Relaxed surfaces of FeCoNi2 (P4/mmm)

Miller indices refer to the conventional cell with roughly a = 2.5 Å, c = 7.1 Å. A slab's termination, or an adsorbate's site, needn't be the most stable one. Unless it was free, the lattice is the bulk crystal's, which may come from another functional.

A (102) slab (6 Co, 6 Fe and 12 Ni atoms, net moment 8.4 μB), relaxed in r2SCAN:
24
Lattice="2.4817 0 0 0 8.6574 0 0 0 24.3169" pbc="T T F"
Ni 1.241 3.679 7.08
Fe 0 5.817 7.073
Ni 1.241 8.025 7.137
Co 0 1.462 7.154
Co 0 0.043 9.119
Ni 1.241 2.189 9.098
Fe 0 4.374 9.082
Ni 1.241 6.542 9.106
Ni 1.241 0.797 11.149
Fe 0 2.971 11.134
Ni 1.241 5.133 11.134
Co 0 7.297 11.138
Fe 0 1.539 13.183
Ni 1.241 3.713 13.168
Co 0 5.871 13.179
Ni 1.241 8.035 13.183
Fe 0 0.136 15.235
Ni 1.241 2.321 15.219
Co 0 4.467 15.198
Ni 1.241 6.626 15.211
Ni 1.241 0.831 17.237
Co 0 3.048 17.163
Ni 1.241 5.142 17.18
Fe 0 7.35 17.243

A (203) slab (20 Co, 20 Fe and 40 Ni atoms, net moment 29.5 μB), relaxed in r2SCAN:
80
Lattice="2.4817 0 0 0 32.0433 0 0 0 25.1273" pbc="T T F"
Co 0 3.073 7.195
Ni 1.241 1.039 7.408
Ni 1.241 16.963 7.439
Fe 0 14.882 7.632
Fe 0 30.882 7.633
Ni 1.241 12.755 7.916
Ni 1.241 28.769 7.902
Co 0 10.581 8.267
Co 0 26.594 8.254
Ni 1.241 8.504 8.511
Ni 1.241 24.515 8.498
Fe 0 6.3 8.696
Fe 0 22.316 8.699
Ni 1.241 4.164 8.938
Ni 1.241 20.18 8.936
Co 0 1.995 9.281
Co 0 18.037 9.268
Ni 1.241 15.852 9.55
Ni 1.241 31.884 9.553
Fe 0 13.7 9.817
Fe 0 29.724 9.796
Ni 1.241 11.535 10.115
Ni 1.241 27.555 10.099
Co 0 9.413 10.4
Co 0 25.429 10.383
Ni 1.241 7.259 10.631
Ni 1.241 23.279 10.626
Fe 0 21.122 10.848
Fe 0 5.127 10.889
Ni 1.241 2.98 11.187
Ni 1.241 18.985 11.178
Co 0 0.84 11.463
Co 0 16.859 11.462
Ni 1.241 14.709 11.742
Ni 1.241 30.73 11.735
Fe 0 12.564 12.04
Fe 0 28.584 12.024
Ni 1.241 10.415 12.327
Ni 1.241 26.432 12.308
Co 0 8.27 12.57
Co 0 24.288 12.557
Ni 1.241 6.127 12.82
Ni 1.241 22.143 12.8
Fe 0 3.974 13.103
Fe 0 19.995 13.087
Ni 1.241 1.828 13.393
Ni 1.241 17.849 13.385
Co 0 15.699 13.665
Co 0 31.718 13.664
Ni 1.241 13.573 13.949
Ni 1.241 29.579 13.94
Fe 0 27.431 14.239
Fe 0 11.436 14.279
Ni 1.241 9.279 14.501
Ni 1.241 25.3 14.497
Co 0 7.13 14.744
Co 0 23.145 14.728
Ni 1.241 5.003 15.029
Ni 1.241 21.023 15.013
Fe 0 2.835 15.331
Fe 0 18.858 15.31
Ni 1.241 0.675 15.575
Ni 1.241 16.706 15.578
Co 0 30.563 15.846
Co 0 14.521 15.86
Ni 1.241 12.378 16.192
Ni 1.241 28.394 16.189
Fe 0 10.242 16.428
Fe 0 26.259 16.432
Ni 1.241 8.043 16.629
Ni 1.241 24.055 16.616
Co 0 5.964 16.874
Co 0 21.977 16.861
Ni 1.241 3.789 17.225
Ni 1.241 19.803 17.211
Fe 0 1.676 17.494
Fe 0 17.676 17.495
Ni 1.241 15.596 17.689
Ni 1.241 31.519 17.72
Co 0 29.485 17.933

A (101) slab (10 Co, 10 Fe and 20 Ni atoms, net moment 15.6 μB), relaxed in r2SCAN:
40
Lattice="2.4817 0 0 0 15.0299 0 0 0 25.8523" pbc="T T F"
Co 0 3.31 7.213
Ni 1.241 1.322 7.709
Ni 1.241 8.764 7.76
Fe 0 6.716 8.22
Fe 0 14.204 8.25
Ni 1.241 4.637 8.779
Ni 1.241 12.137 8.8
Co 0 2.536 9.424
Co 0 10.067 9.434
Ni 1.241 0.44 10.001
Ni 1.241 7.944 9.995
Fe 0 13.369 10.546
Fe 0 5.877 10.582
Ni 1.241 3.787 11.167
Ni 1.241 11.299 11.181
Co 0 1.715 11.744
Co 0 9.227 11.759
Ni 1.241 7.146 12.34
Ni 1.241 14.658 12.33
Fe 0 5.056 12.926
Fe 0 12.571 12.926
Ni 1.241 2.967 13.512
Ni 1.241 10.485 13.522
Co 0 0.885 14.094
Co 0 8.398 14.108
Ni 1.241 6.326 14.686
Ni 1.241 13.843 14.671
Fe 0 4.236 15.27
Fe 0 11.774 15.306
Ni 1.241 2.168 15.857
Ni 1.241 9.673 15.852
Co 0 0.046 16.418
Co 0 7.577 16.429
Ni 1.241 5.476 17.074
Ni 1.241 13.006 17.053
Fe 0 3.397 17.632
Fe 0 10.938 17.602
Ni 1.241 1.349 18.093
Ni 1.241 8.791 18.143
Co 0 6.802 18.639

A (103) slab (14 Co, 14 Fe and 28 Ni atoms, net moment 21.2 μB), relaxed in r2SCAN:
56
Lattice="2.4817 0 0 0 20.5664 0 0 0 26.1231" pbc="T T F"
Co 0 2.418 7.226
Ni 1.241 4.591 7.533
Ni 1.241 14.958 7.569
Fe 0 17.01 7.927
Fe 0 6.69 7.955
Ni 1.241 8.836 8.443
Ni 1.241 19.159 8.391
Co 0 0.638 8.725
Co 0 10.874 8.858
Ni 1.241 13.035 9.138
Ni 1.241 2.763 9.251
Fe 0 4.895 9.644
Fe 0 15.157 9.623
Ni 1.241 7.01 10.089
Ni 1.241 17.305 10.053
Co 0 9.12 10.525
Co 0 19.407 10.471
Ni 1.241 0.958 10.901
Ni 1.241 11.234 10.915
Fe 0 13.367 11.286
Fe 0 3.101 11.374
Ni 1.241 5.223 11.799
Ni 1.241 15.502 11.757
Co 0 7.333 12.231
Co 0 17.624 12.19
Ni 1.241 19.743 12.615
Ni 1.241 9.454 12.67
Fe 0 1.3 13.062
Fe 0 11.583 13.062
Ni 1.241 3.422 13.508
Ni 1.241 13.711 13.453
Co 0 5.541 13.933
Co 0 15.832 13.892
Ni 1.241 17.943 14.324
Ni 1.241 7.664 14.366
Fe 0 20.064 14.749
Fe 0 9.798 14.837
Ni 1.241 1.641 15.222
Ni 1.241 11.932 15.208
Co 0 14.046 15.598
Co 0 3.759 15.652
Ni 1.241 16.155 16.034
Ni 1.241 5.861 16.07
Fe 0 8.009 16.5
Fe 0 18.271 16.479
Ni 1.241 20.403 16.872
Ni 1.241 10.13 16.985
Co 0 12.292 17.265
Co 0 1.961 17.398
Ni 1.241 4.006 17.732
Ni 1.241 14.33 17.68
Fe 0 6.155 18.196
Fe 0 16.476 18.168
Ni 1.241 8.207 18.554
Ni 1.241 18.575 18.59
Co 0 0.181 18.897
